Computed properties of Ra2Sr4NiPdO10 (C2/m)

This crystal was derived from BaSr2PdO5 (Immm; itself a constructed crystal) by replacing Ba by Ra, then replacing 50% of the Pd by Ni in an ordered pattern.

How was it computed?
PBEsol: plane-wave DFT (VASP), gave the structure
PET-MAD-S 1.6: machine-learned potential, relaxed for itself
r2SCAN: meta-GGA DFT (VASP), at the PBEsol geometry

Computing times, on virtual CPUs of a shared Intel Xeon server
Method | k-points | One run
PBEsol (VASP) | 5×5×5 | 3.4 min on 16 CPUs
r2SCAN (VASP) | 5×5×5 | 8.2 min on 16 CPUs
HSE06 (VASP) | 3×3×3 | 41 min on 16 CPUs
PET-MAD-S 1.6 | n/a | under 1 s on 1 CPU
One run is the wall time to compute the 18-atom cell from scratch, at fixed geometry with those k-points, plus any analysis of its bands, orbitals and charges, which differs between methods.

The properties listed below are for a state with no moment on Ni. The density of states is a broadened average over interpolated bands, and can be 20% or more from the value at the Fermi level itself.

Where are the atoms?
The crystal is monoclinic (C2/m). Its primitive cell in fractional coordinates:
a, b, c = 6.777, 6.777, 7.108 Å; α, β, γ = 77.96°, 102.04°, 63.24°
O 0.7555 0.2445 0.2576
O 0.2445 0.7555 0.7424
O 0.7643 0.989 0.6127
O 0.2544 0.4873 0.1166
O 0.7456 0.5127 0.8834
O 0.2357 0.011 0.3873
O 0.989 0.7643 0.3873
O 0.4873 0.2544 0.8834
O 0.5127 0.7456 0.1166
O 0.011 0.2357 0.6127
Sr 0.5397 0.0381 0.2532
Sr 0.0381 0.5397 0.7468
Sr 0.9619 0.4603 0.2532
Sr 0.4603 0.9619 0.7468
Ni 0 0 0.5
Pd 0.5 0.5 0
Ra 0 0 0
Ra 0.5 0.5 0.5

What does the calculation predict?
Formation energy (eV/atom): PBEsol gives −2.136
Volume per atom (Å³): PBEsol gives 14.86, PET-MAD-S 1.6 gives 15.14
Bulk modulus (GPa): PET-MAD-S 1.6 gives 94
Density of states within 0.4 eV of E_F (states/eV per atom): PBEsol gives 0.67, r2SCAN gives 0.58

It has no band gap in PBEsol, and the states at the Fermi level are mainly O p, Pd d and Ni d.

What is known of its stability?
At 0 K, PET-MAD-S 1.6 finds no imaginary vibration in a supercell of 72 atoms.